Relaxed surfaces of FeIn2Cu3Te6 (P-4m2)

Miller indices refer to the conventional cell with roughly a = 4.3 Å, c = 18.2 Å. A slab's termination, or an adsorbate's site, needn't be the most stable one. Unless it was free, the lattice is the bulk crystal's, which may come from another functional.

A (001) slab (6 Cu, 2 Fe, 4 In and 12 Te atoms), relaxed in r2SCAN+rVV10 with the first 12 atoms held:
24
Lattice="6.1232 0 0 0 6.1232 0 0 0 32.552" pbc="T T F"
Cu 3.062 0 12.811
Cu 0 3.062 12.811
Te 1.531 1.531 14.172
Te 4.592 4.592 14.172
In 0 0 15.948
In 3.062 3.062 15.948
Te 4.592 1.531 17.725
Te 1.531 4.592 17.725
Cu 3.062 0 19.097
Cu 0 3.062 19.097
Te 1.531 1.531 20.468
Te 4.592 4.592 20.468
Te 1.53 1.531 8.515
Te 4.593 4.592 8.515
Fe 0 0 9.902
Cu 3.062 0 9.907
Fe 3.062 3.062 9.902
Te 4.616 1.555 11.411
Te 1.507 4.568 11.411
In 0 0 22.257
In 3.062 3.062 22.258
Cu 3.062 0 24.057
Te 4.764 1.703 24.05
Te 1.359 4.421 24.05

A (001) slab (6 Cu, 2 Fe, 4 In and 12 Te atoms), relaxed in r2SCAN+rVV10:
24
Lattice="6.1232 0 0 0 6.1232 0 0 0 32.552" pbc="T T F"
Cu 3.062 0 8.521
Te 1.358 1.703 8.52
Te 4.765 4.42 8.52
In 0 0 10.311
In 3.062 3.062 10.31
Te 4.58 1.519 12.098
Te 1.544 4.605 12.098
Cu 0 3.062 13.434
Cu 3.062 0 13.478
Te 1.524 1.537 14.85
Te 4.599 4.586 14.85
Fe 0 0 16.276
Fe 3.062 3.062 16.276
Te 4.599 1.537 17.702
Te 1.524 4.586 17.702
Cu 3.062 0 19.074
Cu 0 3.062 19.118
Te 1.544 1.519 20.454
Te 4.58 4.605 20.454
In 0 0 22.241
In 3.062 3.062 22.242
Cu 3.062 0 24.031
Te 4.765 1.703 24.032
Te 1.358 4.42 24.032

A (001) slab (6 Cu, 2 Fe, 4 In and 12 Te atoms, net moment 0.9 μB), relaxed in r2SCAN+rVV10 with the first 10 atoms held:
24
Lattice="6.1232 0 0 0 6.1232 0 0 0 31.1909" pbc="T T F"
Cu 3.062 0 12.811
Cu 0 3.062 12.811
Te 1.531 1.531 14.172
Te 4.592 4.592 14.172
In 0 0 15.948
In 3.062 3.062 15.948
Te 4.592 1.531 17.725
Te 1.531 4.592 17.725
Cu 3.062 0 19.097
Cu 0 3.062 19.097
Cu 3.062 0 7.526
Cu 0 3.062 7.526
Te 1.501 1.501 8.497
Te 4.622 4.622 8.497
Fe 3.062 3.062 9.921
Fe 0 0 10.076
Te 4.552 1.571 11.413
Te 1.571 4.552 11.413
Te 1.531 1.531 20.458
Te 4.593 4.593 20.458
In 0 0 22.291
In 3.062 3.062 22.29
Te 4.592 1.531 24.006
Te 1.531 4.592 24.006

A (116) slab (30 Cu, 10 Fe, 20 In and 60 Te atoms), relaxed in r2SCAN+rVV10:
120
Lattice="6.1232 0 0 0 51.7345 0 0 0 23.4894" pbc="T T F"
Te 1.606 6.61 7.082
Te 1.474 10.753 7.108
Te 1.606 32.477 7.082
Te 1.474 36.62 7.108
Te 1.434 1.885 7.181
Te 1.664 15.482 7.175
Te 1.434 27.752 7.181
Te 1.664 41.349 7.175
Te 1.323 23.455 7.452
Te 1.323 49.322 7.452
Te 1.465 19.509 7.707
Te 1.465 45.376 7.707
In 0.353 4.353 7.902
Cu 0.376 8.623 7.922
In 0.353 30.22 7.902
Cu 0.376 34.491 7.922
In 0.455 13.207 7.963
In 0.455 39.074 7.963
Cu 0.339 25.668 8.055
Cu 0.339 51.536 8.055
Cu 0.627 17.283 8.596
Cu 0.627 43.15 8.596
Fe 0.891 21.581 9.15
Fe 0.891 47.448 9.15
Cu 2.729 6.407 9.379
Te 4.463 8.383 9.376
In 3.065 10.793 9.414
Cu 2.816 15.232 9.44
Te 4.382 25.441 9.444
Cu 2.729 32.274 9.379
Te 4.463 34.25 9.376
In 3.065 36.66 9.414
Cu 2.816 41.099 9.44
Te 4.382 51.308 9.444
Cu 2.793 23.394 9.526
Cu 2.793 49.261 9.526
In 2.93 1.952 9.559
Te 4.461 21.405 9.62
In 2.93 27.819 9.559
Te 4.461 47.273 9.62
Te 4.362 4.39 9.702
Te 4.481 17.232 9.702
Fe 2.964 19.312 9.722
Te 4.362 30.257 9.702
Te 4.481 43.099 9.702
Fe 2.964 45.179 9.722
Te 4.463 13.218 9.759
Te 4.463 39.085 9.759
Te 1.364 6.293 11.586
Te 1.458 15.076 11.632
Te 1.364 32.16 11.586
Te 1.458 40.944 11.632
Cu 5.929 4.237 11.745
In 5.954 8.646 11.74
Fe 6.044 17.171 11.745
Cu 6.007 21.321 11.656
Te 1.444 23.378 11.734
In 5.954 25.695 11.749
Cu 5.929 30.104 11.745
In 5.954 34.513 11.74
Fe 6.044 43.038 11.745
Cu 6.007 47.188 11.656
Te 1.444 49.245 11.734
In 5.954 51.562 11.749
Te 1.444 10.963 11.755
Cu 6.007 13.02 11.834
Te 1.444 36.831 11.755
Cu 6.007 38.887 11.834
Te 1.364 2.181 11.903
Te 1.458 19.265 11.857
Te 1.364 28.048 11.903
Te 1.458 45.132 11.857
Te 4.463 21.123 13.73
Te 4.463 46.99 13.73
Te 4.362 4.084 13.787
Fe 2.964 15.029 13.767
Te 4.481 17.11 13.787
Te 4.362 29.951 13.787
Fe 2.964 40.897 13.767
Te 4.481 42.977 13.787
In 2.93 6.522 13.931
Te 4.461 12.936 13.87
In 2.93 32.389 13.931
Te 4.461 38.803 13.87
Te 4.382 8.901 14.046
Cu 2.793 10.947 13.963
Cu 2.816 19.11 14.049
Te 4.382 34.768 14.046
Cu 2.793 36.815 13.963
Cu 2.816 44.977 14.049
Te 4.463 0.091 14.114
Cu 2.729 2.067 14.111
In 3.065 23.548 14.075
Te 4.463 25.958 14.114
Cu 2.729 27.934 14.111
In 3.065 49.416 14.075
Fe 0.891 12.76 14.339
Fe 0.891 38.628 14.339
Cu 0.627 17.058 14.893
Cu 0.627 42.926 14.893
Cu 0.339 8.673 15.435
Cu 0.339 34.54 15.435
In 0.455 21.135 15.526
In 0.455 47.002 15.526
In 0.353 4.121 15.587
Cu 0.376 25.718 15.567
In 0.353 29.988 15.587
Cu 0.376 51.585 15.567
Te 1.465 14.832 15.782
Te 1.465 40.7 15.782
Te 1.323 10.886 16.038
Te 1.323 36.753 16.038
Te 1.434 6.589 16.308
Te 1.664 18.86 16.315
Te 1.434 32.457 16.308
Te 1.664 44.727 16.315
Te 1.606 1.864 16.407
Te 1.474 23.588 16.382
Te 1.606 27.731 16.407
Te 1.474 49.456 16.382

A (102) slab (18 Cu, 6 Fe, 12 In and 36 Te atoms, net moment 1 μB), relaxed in r2SCAN+rVV10 with the first 28 atoms held:
72
Lattice="8.6595 0 0 4.3297 20.1659 0 0 0 25.9404" pbc="T T F"
Te 6.495 15.879 10.95
Te 10.824 15.879 10.95
Cu 6.495 11.111 11.08
Cu 10.824 11.111 11.08
In 4.33 7.349 11.688
In 8.659 7.349 11.688
Te 4.33 12.368 11.678
Te 8.659 12.368 11.678
Cu 2.165 3.576 12.291
Cu 6.495 3.576 12.291
Te 2.165 8.952 12.451
Te 6.495 8.952 12.451
Te 4.33 4.814 12.88
Te 8.659 4.814 12.88
In 4.33 19.968 12.894
In 8.659 19.968 12.894
Cu 6.495 16.206 13.503
Cu 10.824 16.206 13.503
Te 2.165 1.408 13.658
Te 6.495 1.408 13.658
Te 4.33 17.435 14.087
Te 8.659 17.435 14.087
Fe 4.33 12.729 14.247
Fe 8.659 12.729 14.247
Te 6.495 14.02 14.86
Te 10.824 14.02 14.86
Cu 2.165 9.252 14.99
Cu 6.495 9.252 14.99
Te 4.33 14.841 7.635
Te 8.659 14.841 7.635
Te 6.495 11.488 8.283
Te 10.824 11.488 8.283
In 4.33 1.957 8.739
In 8.659 1.959 8.747
Cu 6.495 14.103 8.784
Cu 10.824 14.103 8.784
Te 4.33 7.268 8.852
Te 8.659 7.268 8.852
Cu 2.165 6.012 9.177
Cu 6.495 6.012 9.177
In 4.33 10.105 9.367
In 8.659 10.105 9.367
Te 2.166 3.558 9.725
Te 6.493 3.558 9.725
Te 4.33 19.513 10.05
Te 8.659 19.514 10.051
Fe 4.33 14.633 10.168
Fe 8.659 14.633 10.168
Cu 6.495 18.262 10.163
Cu 10.824 18.262 10.163
Te 4.33 10.574 15.563
Te 8.659 10.574 15.563
In 4.33 5.402 15.725
In 8.659 5.402 15.725
Cu 2.165 1.651 16.252
Cu 6.495 1.651 16.252
Te 2.165 7.076 16.372
Te 6.495 7.076 16.372
Te 4.33 2.895 16.915
Te 8.659 2.895 16.915
In 4.33 17.958 16.892
In 8.659 17.958 16.892
Fe 4.33 12.622 17.312
Fe 8.659 12.622 17.312
Cu 6.495 14.221 17.484
Cu 10.824 14.221 17.484
Te 6.495 19.579 17.611
Te 10.824 19.579 17.611
Te 4.33 15.444 18.208
Te 8.659 15.444 18.208
Te 6.495 11.911 18.588
Te 10.824 11.911 18.588

A (102) slab (18 Cu, 6 Fe, 12 In and 36 Te atoms), relaxed in r2SCAN+rVV10 with the first 28 atoms held:
72
Lattice="8.6595 0 0 4.3297 20.1659 0 0 0 25.9404" pbc="T T F"
Te 6.495 15.879 10.95
Te 10.824 15.879 10.95
Cu 6.495 11.111 11.08
Cu 10.824 11.111 11.08
In 4.33 7.349 11.688
In 8.659 7.349 11.688
Te 4.33 12.368 11.678
Te 8.659 12.368 11.678
Cu 2.165 3.576 12.291
Cu 6.495 3.576 12.291
Te 2.165 8.952 12.451
Te 6.495 8.952 12.451
Te 4.33 4.814 12.88
Te 8.659 4.814 12.88
In 4.33 19.968 12.894
In 8.659 19.968 12.894
Cu 6.495 16.206 13.503
Cu 10.824 16.206 13.503
Te 2.165 1.408 13.658
Te 6.495 1.408 13.658
Te 4.33 17.435 14.087
Te 8.659 17.435 14.087
Fe 4.33 12.729 14.247
Fe 8.659 12.729 14.247
Te 6.495 14.02 14.86
Te 10.824 14.02 14.86
Cu 2.165 9.252 14.99
Cu 6.495 9.252 14.99
Te 4.33 14.826 7.656
Te 8.659 14.816 7.654
In 4.33 1.699 7.945
Te 6.492 11.461 8.291
Te 10.827 11.461 8.291
Cu 6.493 14.074 8.796
Cu 10.826 14.074 8.796
Te 4.33 7.219 8.862
Te 8.659 7.231 8.853
Cu 2.146 5.962 9.217
Cu 6.513 5.962 9.217
In 4.33 10.058 9.363
In 8.659 10.069 9.36
In 8.659 2.178 9.746
Te 2.391 3.506 9.668
Te 6.269 3.506 9.668
Te 4.33 19.501 10.05
Te 8.659 19.614 10.099
Fe 4.33 14.637 10.186
Fe 8.659 14.63 10.184
Cu 6.549 18.29 10.236
Cu 10.77 18.29 10.236
Te 4.33 10.573 15.56
Te 8.659 10.574 15.561
In 4.33 5.424 15.684
In 8.659 5.413 15.7
Cu 2.153 1.664 16.247
Cu 6.506 1.664 16.247
Te 2.163 7.08 16.385
Te 6.496 7.08 16.385
Te 4.33 2.899 16.885
Te 8.659 2.911 16.939
In 4.33 17.975 16.887
In 8.659 17.968 16.882
Fe 4.33 12.636 17.286
Fe 8.659 12.638 17.289
Cu 6.494 14.24 17.479
Cu 10.825 14.24 17.479
Te 6.496 19.592 17.612
Te 10.823 19.592 17.612
Te 4.33 15.459 18.201
Te 8.659 15.456 18.208
Te 6.494 11.925 18.567
Te 10.825 11.925 18.567
